Relaxed surfaces of Ti4B7Zn2Cd2 (P-3m1)

Miller indices refer to the conventional cell with roughly a = 3.0 Å, c = 43.8 Å. A slab's termination, or an adsorbate's site, needn't be the most stable one. Unless it was free, the lattice is the bulk crystal's, which may come from another functional.

A (0001) slab (14 B, 4 Cd, 8 Ti and 4 Zn atoms), relaxed in r2SCAN:
30
Lattice="3.0213 0 0 -1.5106 2.6165 0 0 0 55.2746" pbc="T T F"
Cd 0 1.744 7.148
Cd 1.511 0.872 9.912
Zn 0 1.744 12.235
Zn 1.511 0.872 14.215
Ti 0 0 16.412
B 0 1.744 17.945
B 1.511 0.872 17.958
Ti 0 0 19.572
B 1.511 0.872 21.191
B 0 1.744 21.188
Ti 0 0 22.808
B 1.511 0.872 24.415
B 0 1.744 24.414
Ti 0 0 26.024
B 1.511 0.872 27.638
B 0 1.744 27.637
Ti 0 0 29.251
B 1.511 0.872 30.861
B 0 1.744 30.86
Ti 0 0 32.467
B 1.511 0.872 34.086
B 0 1.744 34.084
Ti 0 0 35.703
B 1.511 0.872 37.329
B 0 1.744 37.317
Ti 0 0 38.863
Zn 0 1.744 41.06
Zn 1.511 0.872 43.04
Cd 0 1.744 45.362
Cd 1.511 0.872 48.127

A (01-17) slab (70 B, 20 Cd, 40 Ti and 20 Zn atoms), relaxed in r2SCAN with the first 58 atoms held:
150
Lattice="3.0213 0 0 -1.5106 46.911 0 0 0 27.61" pbc="T T F"
B 1.511 3.556 11.687
Cd 1.511 21.423 11.689
B 1.511 43.506 11.797
Ti 0 5.385 11.859
B 0 36.547 11.907
B 1.511 7.21 12.033
Ti 0 45.332 11.97
B 0 0.244 12.145
Ti 1.511 38.376 12.078
Zn 0 26.963 12.182
Zn 1.511 29.115 12.216
Ti 0 31.464 12.168
B 0 40.196 12.254
B 1.511 33.218 12.371
B 0 7.563 12.83
B 1.511 0.585 12.947
Ti 1.511 9.318 13.033
Zn 0 11.666 12.985
Zn 1.511 13.818 13.02
Ti 0 2.406 13.123
B 1.511 40.538 13.056
B 0 33.572 13.169
Ti 0 42.36 13.231
B 1.511 4.235 13.294
Ti 1.511 35.396 13.342
B 1.511 44.186 13.404
Cd 0 19.358 13.512
B 0 37.225 13.514
Cd 1.511 16.612 13.729
Cd 1.511 25.191 13.881
B 0 4.578 14.096
Cd 0 22.445 14.098
B 0 44.528 14.206
Ti 1.511 6.407 14.268
B 1.511 37.568 14.316
B 0 8.232 14.441
Ti 1.511 46.354 14.379
Ti 0 39.398 14.487
B 1.511 1.265 14.554
Zn 1.511 27.985 14.59
Zn 0 30.137 14.625
Ti 1.511 32.486 14.576
B 1.511 41.218 14.663
B 0 34.24 14.78
B 1.511 8.585 15.239
B 0 1.607 15.356
Ti 0 10.339 15.442
Zn 1.511 12.688 15.394
Zn 0 14.84 15.428
Ti 1.511 3.427 15.532
B 0 41.56 15.465
B 1.511 34.593 15.577
Ti 1.511 43.382 15.64
B 0 5.256 15.703
Ti 0 36.418 15.751
B 0 45.208 15.813
Cd 1.511 20.38 15.921
B 1.511 38.247 15.923
Ti 0 29.588 7.324
B 1.511 31.127 7.599
Zn 1.511 27.331 7.733
B 0 38.319 7.652
B 1.511 38.54 8.117
Zn 0 25.22 8.165
Cd 0 17.22 8.272
B 0 31.61 8.265
Ti 0 0.477 8.418
Cd 1.511 22.877 8.381
B 1.511 2.118 8.536
Ti 0 40.449 8.46
Ti 1.511 33.418 8.565
B 1.511 42.118 8.657
B 0 35.099 8.757
Cd 1.511 14.658 8.911
Cd 0 20.344 8.995
B 0 2.576 9.181
B 0 42.555 9.296
B 1.511 35.512 9.438
Ti 1.511 4.388 9.501
Ti 1.511 44.316 9.618
B 0 6.104 9.675
Ti 1.511 30.485 9.743
Ti 0 37.333 9.666
B 0 46.136 9.703
B 1.511 39.194 9.808
Zn 0 28.227 9.886
B 0 32.235 9.937
Zn 1.511 26.068 10.185
B 1.511 6.575 10.305
B 1.511 46.481 10.519
Zn 0 12.914 10.639
B 0 39.534 10.629
Ti 1.511 1.377 10.742
Ti 0 8.297 10.674
Zn 1.511 10.75 10.66
B 1.511 32.572 10.748
Cd 1.511 18.37 10.796
Ti 1.511 41.351 10.847
B 0 3.228 10.864
Ti 0 34.379 10.974
B 0 43.17 10.991
B 1.511 36.196 11.097
Cd 0 15.73 11.346
Cd 0 23.973 11.258
Cd 0 26.073 16.264
Cd 0 17.83 16.352
B 1.511 5.607 16.513
Ti 0 7.424 16.636
B 1.511 45.544 16.619
B 0 38.575 16.746
Ti 1.511 0.452 16.763
Cd 1.511 23.433 16.814
B 1.511 9.231 16.862
Zn 1.511 31.053 16.95
Ti 0 33.506 16.936
Ti 1.511 40.426 16.868
B 0 2.269 16.981
Zn 0 28.889 16.971
B 0 42.233 17.091
B 1.511 35.229 17.305
Zn 1.511 15.735 17.425
B 0 9.568 17.673
Zn 0 13.576 17.724
B 1.511 2.61 17.802
Ti 0 4.47 17.944
Ti 1.511 11.318 17.867
B 0 35.699 17.935
B 1.511 42.578 17.907
Ti 0 44.398 17.992
Ti 1.511 37.415 18.109
B 1.511 6.291 18.172
B 1.511 46.159 18.314
B 0 39.228 18.429
Cd 0 21.459 18.615
Cd 1.511 27.145 18.699
B 0 6.704 18.853
Ti 1.511 8.385 19.045
B 0 46.596 18.953
B 1.511 39.685 19.074
Ti 0 1.354 19.15
Cd 1.511 18.926 19.229
Ti 0 41.326 19.192
B 0 10.193 19.345
Cd 0 24.583 19.338
Zn 0 16.584 19.445
B 1.511 3.263 19.493
Zn 1.511 14.472 19.876
B 0 3.484 19.958
B 1.511 10.676 20.011
Ti 0 12.215 20.286

A (10-18) slab (70 B, 20 Cd, 40 Ti and 20 Zn atoms), relaxed in r2SCAN with the first 94 atoms held:
150
Lattice="3.0213 0 0 0 47.993 0 0 0 30.8034" pbc="T T F"
Ti 1.511 0.925 11.623
B 0 47.09 11.706
B 0 39.767 12.034
Ti 0 7.824 12.059
Ti 1.511 37.939 12.117
B 1.511 6.049 12.168
B 0 36.101 12.195
Zn 0 28.316 12.299
B 1.511 46.711 12.492
Ti 0 44.881 12.574
B 1.511 43.048 12.655
Cd 1.511 23.339 12.794
Cd 0 17.495 12.87
Ti 1.511 3.837 13.035
B 0 5.681 12.959
Zn 0 25.785 13.011
B 1.511 35.723 12.981
B 0 2 13.113
Zn 1.511 11.937 13.084
B 1.511 32.041 13.135
Ti 0 33.885 13.06
Cd 1.511 20.227 13.225
Cd 0 14.383 13.3
B 0 42.668 13.44
Ti 1.511 40.835 13.52
B 0 39.005 13.603
Zn 1.511 9.406 13.795
B 1.511 1.622 13.899
B 0 31.674 13.926
Ti 1.511 29.899 14.035
Ti 0 47.777 13.977
B 1.511 45.949 14.061
Ti 1.511 6.683 14.414
B 1.511 38.626 14.388
B 0 4.908 14.523
B 1.511 34.96 14.55
Ti 0 36.798 14.471
Zn 1.511 27.175 14.654
B 0 45.569 14.846
Ti 1.511 43.74 14.928
B 0 41.906 15.009
Cd 0 22.198 15.149
Cd 1.511 16.354 15.224
B 1.511 4.54 15.313
B 0 34.582 15.336
Ti 0 2.696 15.389
Zn 0 10.796 15.438
Zn 1.511 24.644 15.365
Ti 1.511 32.744 15.414
B 1.511 0.858 15.468
B 0 30.9 15.49
Cd 0 19.086 15.579
Cd 1.511 13.242 15.654
B 1.511 41.527 15.794
Ti 0 39.693 15.875
B 1.511 37.864 15.957
Zn 0 8.265 16.15
B 0 0.48 16.254
B 1.511 30.532 16.281
Ti 1.511 46.636 16.332
Ti 0 28.757 16.39
B 0 44.808 16.415
B 0 37.484 16.743
Ti 0 5.541 16.768
Ti 1.511 35.656 16.826
B 1.511 3.767 16.877
B 0 33.818 16.904
Zn 0 26.034 17.008
B 1.511 44.428 17.201
Ti 0 42.598 17.283
B 1.511 40.765 17.364
Cd 1.511 21.057 17.504
Cd 0 15.213 17.579
Ti 1.511 1.555 17.744
B 0 3.399 17.668
Zn 0 23.503 17.72
B 1.511 33.441 17.69
Zn 1.511 9.655 17.793
B 1.511 29.759 17.844
Ti 0 31.603 17.769
B 0 47.71 17.822
Cd 1.511 17.945 17.934
Cd 0 12.101 18.009
B 0 40.386 18.149
Ti 1.511 38.552 18.23
B 0 36.722 18.312
Zn 1.511 7.124 18.504
B 0 29.391 18.635
B 1.511 47.332 18.608
Ti 1.511 27.616 18.744
Ti 0 45.494 18.687
B 1.511 43.666 18.77
B 1.511 36.343 19.097
Ti 0 34.515 19.18
Ti 0 10.031 7.537
B 1.511 8.449 7.552
B 0 7.913 8.181
Ti 1.511 6.077 8.366
B 0 4.381 8.46
B 1.511 3.883 9.07
Zn 1.511 11.708 9.183
Ti 0 2.038 9.299
B 1.511 0.346 9.408
B 0 7.16 9.797
Ti 1.511 8.941 9.765
B 0 47.837 10.027
Cd 0 24.382 10.146
Ti 1.511 45.998 10.26
Cd 1.511 18.75 10.352
B 0 44.302 10.356
B 1.511 6.789 10.594
B 1.511 3.126 10.722
Ti 0 4.966 10.713
Zn 0 13.224 10.671
Cd 0 21.398 10.682
Cd 1.511 15.679 10.769
Zn 1.511 26.609 11
B 1.511 43.794 10.974
Ti 0 41.95 11.213
B 1.511 40.263 11.345
Zn 0 10.592 11.423
B 0 2.746 11.522
B 1.511 32.694 19.281
Zn 1.511 24.848 19.38
B 0 43.17 19.458
Ti 1.511 41.483 19.591
Zn 0 8.831 19.803
B 0 39.639 19.83
Cd 0 19.761 20.034
Cd 1.511 14.042 20.122
Zn 1.511 22.216 20.133
Ti 1.511 30.474 20.09
B 0 32.314 20.081
B 0 28.651 20.209
B 1.511 39.131 20.447
Cd 0 16.69 20.451
Ti 0 37.435 20.544
Cd 1.511 11.058 20.657
B 1.511 35.596 20.776
Ti 0 26.499 21.039
B 1.511 28.28 21.007
B 0 35.094 21.396
Ti 1.511 33.402 21.504
Zn 0 23.732 21.62
B 0 31.557 21.734
B 1.511 31.059 22.344
Ti 0 29.363 22.437
B 1.511 27.527 22.623
Ti 1.511 25.409 23.267
B 0 26.991 23.251

A (01-17) slab (70 B, 20 Cd, 40 Ti and 20 Zn atoms), relaxed in r2SCAN with the first 90 atoms held:
150
Lattice="3.0213 0 0 -1.5106 46.911 0 0 0 30.0789" pbc="T T F"
B 1.511 6.542 11.656
Zn 1.511 10.645 11.81
Zn 0 12.797 11.845
B 1.511 46.475 11.773
Ti 1.511 1.384 11.948
Ti 0 8.296 11.859
B 0 39.516 11.882
B 1.511 32.55 11.994
B 0 3.213 12.12
Ti 1.511 41.339 12.056
Ti 0 34.375 12.168
B 0 43.165 12.229
Cd 1.511 18.337 12.338
B 1.511 36.204 12.339
Cd 0 15.591 12.555
Cd 0 24.169 12.706
B 1.511 3.556 12.922
Cd 1.511 21.423 12.923
B 1.511 43.506 13.032
Ti 0 5.385 13.094
B 0 36.547 13.141
Ti 0 45.332 13.205
B 1.511 7.21 13.267
Ti 1.511 38.376 13.313
B 0 0.244 13.379
Zn 0 26.963 13.416
Ti 0 31.464 13.402
Zn 1.511 29.115 13.451
B 0 40.196 13.488
B 1.511 33.218 13.605
B 0 7.563 14.065
B 1.511 0.585 14.182
Zn 0 11.666 14.219
Ti 1.511 9.318 14.268
Zn 1.511 13.818 14.254
B 1.511 40.538 14.291
Ti 0 2.406 14.357
B 0 33.572 14.403
B 1.511 4.235 14.529
Ti 0 42.36 14.465
Ti 1.511 35.396 14.576
B 1.511 44.186 14.638
Cd 0 19.358 14.747
B 0 37.225 14.748
Cd 1.511 16.612 14.964
Cd 1.511 25.191 15.115
B 0 4.578 15.331
Cd 0 22.445 15.332
B 0 44.528 15.441
Ti 1.511 6.407 15.502
B 1.511 37.568 15.55
Ti 1.511 46.354 15.614
B 0 8.232 15.676
Ti 0 39.398 15.722
B 1.511 1.265 15.788
Zn 1.511 27.985 15.825
Ti 1.511 32.486 15.811
Zn 0 30.137 15.86
B 1.511 41.218 15.897
B 0 34.24 16.014
B 1.511 8.585 16.473
B 0 1.607 16.591
Zn 1.511 12.688 16.628
Ti 0 10.339 16.677
Zn 0 14.84 16.663
B 0 41.56 16.699
Ti 1.511 3.427 16.766
B 1.511 34.593 16.812
B 0 5.256 16.938
Ti 1.511 43.382 16.874
Ti 0 36.418 16.985
B 0 45.208 17.047
Cd 1.511 20.38 17.155
B 1.511 38.247 17.157
Cd 0 17.634 17.373
Cd 0 26.212 17.524
B 1.511 5.599 17.74
Cd 1.511 23.467 17.741
B 1.511 45.549 17.85
Ti 0 7.428 17.911
Ti 1.511 0.464 18.022
B 0 38.59 17.959
B 1.511 9.253 18.085
Ti 1.511 40.419 18.131
B 0 2.287 18.197
Zn 0 29.007 18.234
Ti 0 33.507 18.22
Zn 1.511 31.158 18.268
B 0 42.239 18.306
B 1.511 35.261 18.423
Ti 0 32.489 7.435
B 1.511 34.128 7.571
B 0 34.577 8.217
Ti 1.511 36.385 8.537
Ti 0 29.529 8.623
B 1.511 31.257 8.714
B 0 38.056 8.73
Zn 1.511 27.288 8.936
Zn 0 25.163 9.407
B 1.511 38.527 9.366
B 0 31.605 9.54
Cd 0 17.258 9.706
Ti 0 40.349 9.688
Cd 1.511 22.842 9.841
Ti 1.511 33.384 9.782
B 0 35.226 9.904
B 1.511 42.036 9.869
Cd 1.511 14.619 10.107
Cd 0 20.247 10.336
B 0 42.511 10.511
B 1.511 35.554 10.72
Ti 1.511 44.335 10.848
Ti 1.511 30.478 10.902
Ti 0 37.361 10.938
B 0 6.275 11.123
Zn 0 28.223 11.132
B 1.511 39.187 11.054
B 0 46.016 11.063
B 0 32.214 11.198
Zn 1.511 26.085 11.379
Zn 1.511 15.718 18.7
B 0 9.589 18.881
Zn 0 13.58 18.947
B 1.511 2.616 19.025
B 0 35.528 18.956
B 1.511 42.698 19.016
Ti 0 4.442 19.14
Ti 1.511 11.326 19.177
Ti 0 44.379 19.231
B 1.511 6.249 19.358
B 1.511 46.203 19.568
Cd 0 21.556 19.743
Cd 1.511 27.184 19.972
B 0 6.577 20.175
Cd 1.511 18.961 20.237
B 0 46.678 20.21
Ti 1.511 8.42 20.297
Ti 0 1.454 20.39
Cd 0 24.545 20.373
B 0 10.198 20.539
B 1.511 3.276 20.713
Zn 0 16.64 20.672
Zn 1.511 14.515 21.143
B 0 3.748 21.349
B 1.511 10.546 21.365
Ti 1.511 5.418 21.542
Ti 0 12.274 21.456
B 0 7.226 21.861
B 1.511 7.676 22.508
Ti 0 9.314 22.644

A (01-16) slab (70 B, 20 Cd, 40 Ti and 20 Zn atoms), relaxed in r2SCAN with the first 58 atoms held:
150
Lattice="3.0213 0 0 0 45.9526 0 0 0 27.838" pbc="T T F"
B 1.511 44.413 11.742
Cd 0 26.29 11.833
Cd 1.511 29.044 11.76
Ti 1.511 39.263 11.757
Ti 0 0.271 12.011
B 0 5.414 11.998
B 0 41.081 12.025
B 1.511 12.389 12.246
B 1.511 2.085 12.28
Ti 1.511 7.223 12.268
B 0 9.041 12.535
Ti 0 14.13 12.541
Zn 1.511 16.478 12.616
Zn 1.511 31.797 12.616
Zn 0 18.625 12.763
Zn 0 33.944 12.763
Ti 1.511 36.292 12.838
B 1.511 41.381 12.843
B 0 2.384 13.099
B 0 38.033 13.133
Ti 0 43.199 13.111
Ti 1.511 4.199 13.368
B 1.511 9.341 13.354
B 1.511 45.008 13.381
Cd 1.511 24.132 13.546
B 0 6.009 13.637
Ti 0 11.159 13.621
Cd 0 21.378 13.619
B 1.511 12.972 13.89
B 1.511 38.344 13.948
Cd 0 29.937 14.219
Ti 0 40.157 14.217
B 0 45.307 14.201
Cd 1.511 27.184 14.292
Ti 1.511 1.165 14.47
B 1.511 6.308 14.457
B 1.511 41.975 14.484
B 0 2.979 14.739
Ti 0 8.117 14.727
B 0 13.283 14.705
B 1.511 9.935 14.995
Ti 1.511 15.024 15
Zn 0 17.372 15.075
Zn 0 32.69 15.075
Zn 1.511 19.519 15.222
Zn 1.511 34.838 15.222
Ti 0 37.186 15.297
B 0 42.275 15.303
B 1.511 3.278 15.558
B 1.511 38.927 15.592
Ti 1.511 44.093 15.57
Ti 0 5.093 15.827
B 0 10.235 15.813
B 0 45.901 15.84
Cd 0 25.026 16.005
B 1.511 6.903 16.096
Ti 1.511 12.053 16.081
Cd 1.511 22.272 16.078
Ti 1.511 5.584 7.463
B 1.511 0.459 7.588
B 0 7.211 7.672
Ti 1.511 34.674 7.889
B 0 0.684 8.071
Cd 1.511 22.281 8.236
Zn 0 32.403 8.175
B 0 36.196 8.248
B 1.511 7.631 8.339
Ti 1.511 2.509 8.5
Zn 1.511 30.265 8.51
B 0 4.288 8.686
Cd 0 19.681 8.698
Cd 0 27.934 8.747
B 1.511 43.319 8.692
Ti 0 9.415 8.76
B 1.511 36.643 8.938
B 1.511 11.111 9.031
Cd 1.511 25.358 9.146
B 0 43.472 9.211
Ti 0 38.433 9.331
B 1.511 4.576 9.52
B 1.511 40.103 9.604
Ti 1.511 45.378 9.558
B 0 11.541 9.679
B 0 1.234 9.79
Ti 0 6.357 9.842
B 1.511 8.188 10.056
Ti 1.511 13.243 10.135
Zn 0 15.69 10.249
Zn 1.511 17.844 10.328
B 0 40.481 10.314
Zn 1.511 33.189 10.388
Ti 0 35.441 10.356
Zn 0 31.033 10.538
B 1.511 1.523 10.619
B 1.511 37.176 10.642
Ti 1.511 42.265 10.667
Cd 0 23.271 10.817
Ti 0 3.34 10.899
B 0 8.473 10.886
B 0 44.097 10.904
B 1.511 5.128 11.187
Ti 1.511 10.272 11.196
Cd 1.511 20.606 11.196
B 0 12.081 11.419
B 0 37.471 11.472
B 0 13.845 16.366
B 0 39.238 16.42
B 1.511 0.241 16.648
Cd 1.511 30.713 16.642
Ti 1.511 41.049 16.644
Ti 0 2.046 16.936
B 0 7.202 16.934
Cd 0 28.046 17.02
B 0 42.85 16.954
B 1.511 3.857 17.22
Ti 1.511 9.039 17.193
B 1.511 14.139 17.196
Zn 0 20.282 17.299
Zn 1.511 18.126 17.449
B 0 10.836 17.522
Ti 0 15.874 17.482
Zn 1.511 33.478 17.51
Zn 0 35.634 17.594
Ti 1.511 38.08 17.707
B 1.511 43.139 17.785
Ti 0 44.979 17.998
B 0 4.141 18.056
Ti 1.511 5.933 18.229
B 1.511 11.207 18.236
B 0 39.785 18.161
B 1.511 0.814 18.313
Ti 0 12.884 18.507
B 0 7.775 18.647
Cd 1.511 25.96 18.693
B 1.511 40.216 18.809
B 1.511 14.671 18.901
B 0 1.125 19.147
B 1.511 7.973 19.137
Cd 0 23.383 19.091
Cd 0 31.639 19.14
Ti 0 41.915 19.081
Ti 1.511 2.87 19.273
Zn 1.511 21.051 19.327
B 1.511 43.705 19.504
B 0 15.119 19.591
Cd 1.511 29.038 19.601
Zn 0 18.912 19.661
Ti 1.511 16.641 19.95
B 0 44.13 20.168
Ti 1.511 45.764 20.376

A (01-16) slab (70 B, 20 Cd, 40 Ti and 20 Zn atoms), relaxed in r2SCAN with the first 80 atoms held:
150
Lattice="3.0213 0 0 0 45.9526 0 0 0 29.6946" pbc="T T F"
Cd 1.511 18.769 11.597
B 0 0.646 11.689
Ti 0 5.796 11.673
Cd 0 16.015 11.67
B 1.511 7.609 11.942
B 1.511 32.981 11.999
Cd 1.511 21.821 12.344
Cd 0 24.574 12.271
Ti 0 34.794 12.268
B 0 39.943 12.252
B 1.511 0.945 12.508
B 1.511 36.611 12.535
Ti 1.511 41.754 12.522
Ti 0 2.754 12.779
B 0 7.92 12.757
B 0 43.568 12.79
B 1.511 4.571 13.046
Ti 1.511 9.661 13.052
Zn 0 12.009 13.127
Zn 0 27.327 13.126
Zn 1.511 14.156 13.274
Zn 1.511 29.474 13.274
Ti 0 31.822 13.348
B 0 36.912 13.354
B 1.511 33.563 13.643
Ti 1.511 38.729 13.621
B 1.511 43.867 13.61
B 0 4.872 13.865
B 0 40.538 13.892
Ti 0 45.682 13.878
B 1.511 1.54 14.148
Ti 1.511 6.689 14.132
Cd 1.511 16.909 14.129
Cd 0 19.663 14.056
B 0 8.503 14.401
B 0 33.874 14.458
Cd 1.511 25.468 14.73
Ti 1.511 35.688 14.727
B 1.511 40.837 14.711
Cd 0 22.714 14.803
B 0 1.839 14.967
B 0 37.505 14.995
Ti 0 42.648 14.981
Ti 1.511 3.648 15.238
B 1.511 8.814 15.216
B 1.511 44.462 15.25
B 0 5.465 15.505
Ti 0 10.555 15.511
Zn 1.511 12.903 15.586
Zn 1.511 28.221 15.585
Zn 0 15.05 15.733
Zn 0 30.368 15.733
Ti 1.511 32.716 15.807
B 1.511 37.806 15.813
B 0 34.457 16.102
Ti 0 39.623 16.081
B 0 44.761 16.069
Ti 1.511 0.623 16.337
B 1.511 5.766 16.324
B 1.511 41.432 16.351
Cd 1.511 20.556 16.515
B 0 2.434 16.607
Ti 0 7.583 16.591
Cd 0 17.803 16.588
B 1.511 9.396 16.86
B 1.511 34.768 16.917
Cd 0 26.362 17.189
Ti 0 36.581 17.186
B 0 41.731 17.17
Cd 1.511 23.608 17.262
B 1.511 2.733 17.426
Ti 1.511 43.542 17.44
B 1.511 38.399 17.454
Ti 0 4.542 17.697
B 0 9.707 17.675
B 0 45.356 17.709
B 1.511 6.359 17.964
Ti 1.511 11.449 17.97
Zn 0 29.115 18.044
Zn 1.511 31.262 18.192
Ti 0 33.16 7.442
B 1.511 34.789 7.664
B 0 35.205 8.334
Ti 0 30.147 8.471
Zn 1.511 27.899 8.667
B 1.511 31.864 8.655
Ti 1.511 36.995 8.749
Cd 0 17.912 8.9
Zn 0 25.766 9.01
B 0 38.652 9.028
Cd 1.511 15.294 9.124
Cd 1.511 23.428 9.319
B 0 32.168 9.499
B 0 6.95 9.741
Cd 0 20.825 9.719
B 1.511 39.093 9.687
Ti 1.511 33.931 9.833
B 0 35.763 10.052
Ti 0 40.891 10.108
B 1.511 7.11 10.218
Ti 1.511 1.944 10.445
B 1.511 42.585 10.378
B 0 3.582 10.632
Ti 0 8.947 10.711
Zn 0 13.378 10.692
Zn 1.511 11.299 10.786
Ti 1.511 30.967 10.797
Zn 0 28.703 10.915
B 1.511 36.047 10.884
Zn 1.511 26.553 11.043
B 0 43.008 11.05
B 0 32.688 11.187
Ti 0 37.843 11.196
B 1.511 3.98 11.342
B 1.511 39.657 11.41
Ti 1.511 44.772 11.474
Zn 1.511 15.854 17.824
Zn 0 13.72 17.956
Ti 0 33.509 18.188
B 0 38.8 18.198
Ti 1.511 40.472 18.485
B 1.511 45.633 18.547
B 1.511 35.316 18.64
Ti 0 1.506 18.769
B 0 6.665 18.788
B 0 42.284 18.914
Ti 1.511 8.487 19.013
B 1.511 3.309 19.086
Cd 0 21.619 19.148
B 0 35.498 19.128
B 0 10.269 19.327
Cd 1.511 19.01 19.537
B 1.511 42.725 19.58
Cd 1.511 27.223 19.679
B 0 3.605 19.926
Zn 0 16.673 19.852
Ti 0 44.389 19.857
Cd 0 24.574 19.959
Ti 1.511 5.459 20.153
B 1.511 10.578 20.159
Zn 1.511 14.543 20.207
B 1.511 0.225 20.263
Ti 0 12.291 20.345
B 0 7.262 20.478
B 0 0.644 20.922
Ti 1.511 2.278 21.206
B 1.511 7.643 21.184
Ti 0 9.285 21.385
B 0 4.176 21.648
B 1.511 4.378 22.117

A (01-15) slab (70 B, 20 Cd, 40 Ti and 20 Zn atoms), relaxed in r2SCAN with the first 64 atoms held:
150
Lattice="3.0213 0 0 -1.5106 45.1257 0 0 0 28.6897" pbc="T T F"
Ti 0 3.108 11.692
B 0 33.066 11.73
B 0 8.267 11.952
Ti 0 38.225 11.99
B 1.511 4.908 12.058
Ti 1.511 9.99 12.341
Cd 1.511 22.17 12.297
B 0 43.356 12.258
Cd 0 24.923 12.374
B 1.511 40.017 12.358
Zn 0 12.33 12.543
Ti 0 0.028 12.625
B 1.511 33.332 12.561
Zn 1.511 14.466 12.808
B 0 5.163 12.892
Ti 0 35.128 12.928
B 1.511 1.821 12.993
B 0 40.271 13.193
Ti 1.511 6.964 13.258
B 1.511 36.928 13.294
Zn 0 27.626 13.378
B 0 8.759 13.625
Zn 1.511 29.761 13.642
Ti 1.511 42.064 13.561
B 0 2.075 13.827
Cd 1.511 17.168 13.812
Ti 0 32.102 13.845
Cd 0 19.922 13.889
B 0 43.861 13.928
B 0 37.184 14.128
Ti 1.511 3.866 14.196
B 1.511 33.824 14.234
B 1.511 9.026 14.456
Ti 1.511 38.984 14.494
B 0 5.666 14.562
Ti 0 10.748 14.845
Cd 0 22.928 14.801
B 1.511 44.115 14.762
Cd 1.511 25.682 14.878
B 0 40.775 14.862
Zn 1.511 13.089 15.048
Ti 1.511 0.786 15.129
B 0 34.091 15.065
Zn 0 15.225 15.312
B 1.511 5.922 15.396
Ti 1.511 35.886 15.432
B 0 2.579 15.497
B 1.511 41.029 15.697
Ti 0 7.722 15.762
B 0 37.687 15.798
Zn 1.511 28.384 15.882
B 1.511 9.518 16.129
Zn 0 30.52 16.146
Ti 0 42.822 16.065
B 1.511 2.833 16.331
Cd 0 17.927 16.316
Ti 1.511 32.86 16.349
Cd 1.511 20.68 16.393
B 1.511 44.62 16.432
B 1.511 37.942 16.632
Ti 0 4.625 16.7
B 0 34.583 16.738
B 0 9.784 16.96
Ti 0 39.742 16.998
B 1.511 38.65 7.579
Ti 0 33.725 8.026
B 0 38.821 8.064
B 1.511 35.347 8.329
Cd 0 18.4 8.454
Ti 1.511 40.677 8.613
Cd 1.511 15.789 8.805
B 0 7.482 8.878
Ti 0 30.668 8.892
Zn 1.51 28.424 8.951
B 0 42.314 8.985
B 0 35.683 9.055
Zn 0 26.292 9.176
B 1.511 32.373 9.169
Ti 1.511 2.434 9.305
Cd 1.51 23.96 9.321
B 1.511 7.613 9.359
Cd -0.001 21.368 9.538
Ti 1.511 37.459 9.48
B 0 4.057 9.591
B 1.511 42.679 9.671
B 0 39.289 9.816
Ti 0 9.428 9.965
B 0 32.627 10.025
Zn 1.51 11.781 10.163
Ti 0 44.391 10.175
B 1.511 4.412 10.32
Zn 0 13.893 10.355
B 0 1.066 10.458
Ti 1.511 34.374 10.453
Ti 0 6.198 10.738
B 1.511 39.536 10.671
B 0 36.174 10.778
B 1.511 8.027 11.098
Cd 1.511 19.214 11.12
Ti 0 41.318 11.083
Zn 0 29.101 11.243
B 1.511 1.321 11.304
Zn 1.511 26.955 11.254
Ti 1.51 31.366 11.264
Cd 0 16.558 11.357
B 1.511 43.107 11.421
B 1.511 36.433 11.611
B 1.511 6.417 17.079
Cd 0 26.292 17.333
B 0 44.869 17.268
Ti 1.511 11.484 17.426
Zn 0 13.749 17.447
Zn 1.511 15.895 17.435
B 1.511 41.529 17.386
Ti 0 1.532 17.606
Cd 1.511 23.636 17.57
B 1.511 34.823 17.592
B 0 6.676 17.912
B 1.511 3.314 18.019
Ti 0 36.652 17.952
Ti 1.511 8.476 18.237
B 0 41.784 18.232
Zn 0 28.958 18.334
B 1.511 38.438 18.37
Zn 1.511 31.069 18.527
Ti 1.511 43.585 18.515
B 0 10.223 18.665
Ti 0 33.422 18.725
B 0 3.561 18.873
B 1.511 0.172 19.019
B 0 38.793 19.099
Ti 1.511 5.391 19.21
Cd 0.001 21.482 19.151
B 1.511 35.237 19.33
Cd 1.511 18.89 19.369
Ti 1.511 40.416 19.384
B 1.511 10.477 19.521
Zn 0 16.558 19.513
B 0 7.167 19.634
B 0 0.536 19.704
Zn 1.511 14.426 19.739
Ti 0 12.182 19.798
B 0 35.368 19.812
Cd 1.511 27.061 19.885
Ti 1.511 2.173 20.077
Cd 0 24.45 20.236
B 1.511 7.503 20.361
B 0 4.029 20.626
Ti 0 9.125 20.664
B 1.511 4.2 21.11
